Relaxed structures: Pm-3m RbAu(110) on P-4m2 InGaSb2(100) [zincblende (110)]

4 cells of RbAu(110) on 3 of InGaSb2(100), with [001] along [011]; the film is strained by −3.3% and −4.9% in the plane and +2.2% along its normal. The learned potential PET-MAD placed the film on the substrate, for up to three pairs of terminations. DFT then relaxed up to 6 Å on each side of the interface, with the rest of the substrate held and the rest of the film rigid, and the same atoms of each slab alone.

The strained slab of Pm-3m RbAu(110) alone (32 Au and 32 Rb atoms), relaxed in r2SCAN+rVV10:
64
Lattice="4.4447 6.3882 0 -8.8893 6.3882 0 0 0 34.56" pbc="T T F"
Rb -4.761 4.441 6.868
Rb 1.906 4.441 6.867
Rb -0.897 1.666 7.233
Rb -3.119 8.054 7.231
Au -1.411 5.013 7.545
Au -6.408 7.433 7.53
Au 0.259 7.434 7.531
Au -3.634 11.4 7.544
Au 0.178 3.822 9.873
Au -4.773 6.283 9.853
Au 1.894 6.283 9.853
Au -2.045 10.209 9.872
Rb -3.157 3.269 10.18
Rb -5.379 9.657 10.181
Rb -8.065 6.803 10.37
Rb -1.398 6.804 10.371
Rb -1.137 1.831 13.117
Rb -5.582 5.025 13.117
Au -2.248 5.025 13.117
Rb 1.085 5.025 13.117
Au -6.693 8.219 13.117
Rb -3.359 8.219 13.117
Au -0.026 8.219 13.117
Au -4.47 11.413 13.117
Rb -3.359 3.428 16.043
Au -0.026 3.428 16.043
Rb -7.804 6.622 16.043
Au -4.47 6.622 16.043
Rb -1.137 6.622 16.043
Au 2.196 6.622 16.043
Rb -5.582 9.816 16.043
Au -2.248 9.816 16.043
Rb -1.137 1.831 18.968
Rb -5.582 5.025 18.968
Au -2.248 5.025 18.968
Rb 1.085 5.025 18.968
Au -6.693 8.219 18.968
Rb -3.359 8.219 18.968
Au -0.026 8.219 18.968
Au -4.47 11.413 18.968
Rb -3.359 3.428 21.893
Au -0.026 3.428 21.893
Rb -7.804 6.622 21.893
Au -4.47 6.622 21.893
Rb -1.137 6.622 21.893
Au 2.196 6.622 21.893
Rb -5.582 9.816 21.893
Au -2.248 9.816 21.893
Rb -1.14 1.825 24.722
Rb -5.584 5.02 24.722
Rb 1.083 5.02 24.722
Rb -3.362 8.214 24.722
Au -2.249 5.022 24.856
Au -6.694 8.216 24.856
Au -0.027 8.216 24.856
Au -4.472 11.411 24.856
Au -0.037 3.429 27.509
Au -4.482 6.623 27.509
Au 2.185 6.623 27.509
Au -2.259 9.817 27.509
Rb -3.366 3.426 27.771
Rb -7.811 6.62 27.771
Rb -1.144 6.62 27.771
Rb -5.588 9.814 27.771

The interface (32 Au, 15 Ga, 15 In, 32 Rb and 30 Sb atoms), relaxed in r2SCAN+rVV10:
124
Lattice="4.4447 6.3882 0 -8.8893 6.3882 0 0 0 57.6" pbc="T T F"
Sb -0.003 1.559 6.947
Sb -4.447 7.947 6.947
Sb -0.003 7.947 6.947
Ga -2.225 2.757 7.808
Ga -6.67 9.146 7.808
Ga -2.225 9.146 7.808
In 0.003 0.08 9.38
In -4.442 6.468 9.38
In 0.003 6.468 9.38
Sb -2.223 4.736 9.54
Sb 2.222 4.736 9.54
Sb -2.223 11.124 9.54
Sb 0 1.708 11.708
Ga -2.222 3.194 11.708
Ga 2.222 3.194 11.708
Sb -4.445 8.096 11.708
Sb 0 8.096 11.708
Ga -2.222 9.582 11.708
In 0 0 13.93
Sb -2.222 4.681 13.93
Sb 2.222 4.681 13.93
In -4.445 6.388 13.93
In 0 6.388 13.93
Sb -2.222 11.069 13.93
Sb 0 1.708 16.153
Ga -2.222 3.194 16.153
Ga 2.222 3.194 16.153
Sb -4.445 8.096 16.153
Sb 0 8.096 16.153
Ga -2.222 9.582 16.153
In 0 0 18.375
Sb -2.222 4.681 18.375
Sb 2.222 4.681 18.375
In -4.445 6.388 18.375
In 0 6.388 18.375
Sb -2.222 11.069 18.375
Sb 0 1.708 20.597
Ga -2.222 3.194 20.597
Ga 2.222 3.194 20.597
Sb -4.445 8.096 20.597
Sb 0 8.096 20.597
Ga -2.222 9.582 20.597
Sb 2.184 4.748 22.736
Sb -2.242 4.7 22.767
In -4.423 6.431 22.843
Sb -2.173 11.073 22.83
In -4.419 12.742 22.798
In -0.053 6.471 22.927
Ga -6.638 9.585 24.846
Sb -0.035 1.804 24.909
Ga -2.306 3.188 24.92
Sb -4.355 8.218 25.018
Ga -2.175 9.787 25.18
Sb -0.05 8.053 25.302
In 4.235 6.436 27.031
In -4.343 6.392 27.13
Sb 2.38 4.348 27.175
Sb -2.331 4.413 27.233
In 0.075 5.841 27.266
Sb -6.732 4.936 27.422
Au 2.831 7.393 29.156
Rb -0.843 8.803 29.264
Au -4.092 7.429 29.634
Rb -7.354 8.412 29.736
Au 0.579 6.076 30.079
Rb -4.579 10.868 30.194
Rb -2.449 4.599 30.555
Au -5.876 5.492 30.648
Au -0.632 6.827 32.541
Au -7.397 6.756 32.791
Rb 2.584 6.307 33.033
Au -5.805 9.199 32.95
Au -3.539 2.825 33.126
Rb -2.386 9.741 33.141
Rb -0.149 3.419 33.192
Rb -4.086 6.328 33.263
Au -1.133 1.612 36.055
Au -5.577 4.806 36.055
Rb -2.244 4.806 36.055
Au 1.09 4.806 36.055
Rb -6.689 8 36.055
Au -3.355 8 36.055
Rb -0.022 8 36.055
Rb -4.466 11.194 36.055
Au -3.355 3.209 38.98
Rb -0.022 3.209 38.98
Au -7.8 6.403 38.98
Rb -4.466 6.403 38.98
Au -1.133 6.403 38.98
Rb 2.201 6.403 38.98
Au -5.577 9.597 38.98
Rb -2.244 9.597 38.98
Au -1.133 1.612 41.906
Au -5.577 4.806 41.906
Rb -2.244 4.806 41.906
Au 1.09 4.806 41.906
Rb -6.689 8 41.906
Au -3.355 8 41.906
Rb -0.022 8 41.906
Rb -4.466 11.194 41.906
Au -3.355 3.209 44.831
Rb -0.022 3.209 44.831
Au -7.8 6.403 44.831
Rb -4.466 6.403 44.831
Au -1.133 6.403 44.831
Rb 2.201 6.403 44.831
Au -5.577 9.597 44.831
Rb -2.244 9.597 44.831
Rb -2.246 4.801 47.659
Rb -6.691 7.995 47.659
Rb -0.024 7.995 47.659
Rb -4.469 11.189 47.659
Au -1.134 1.609 47.794
Au -5.579 4.803 47.794
Au 1.089 4.804 47.794
Au -3.356 7.998 47.794
Au -3.366 3.21 50.447
Au -7.811 6.404 50.447
Au -1.144 6.404 50.447
Au -5.588 9.598 50.447
Rb -0.028 3.207 50.709
Rb -4.473 6.402 50.709
Rb 2.194 6.402 50.709
Rb -2.251 9.596 50.709
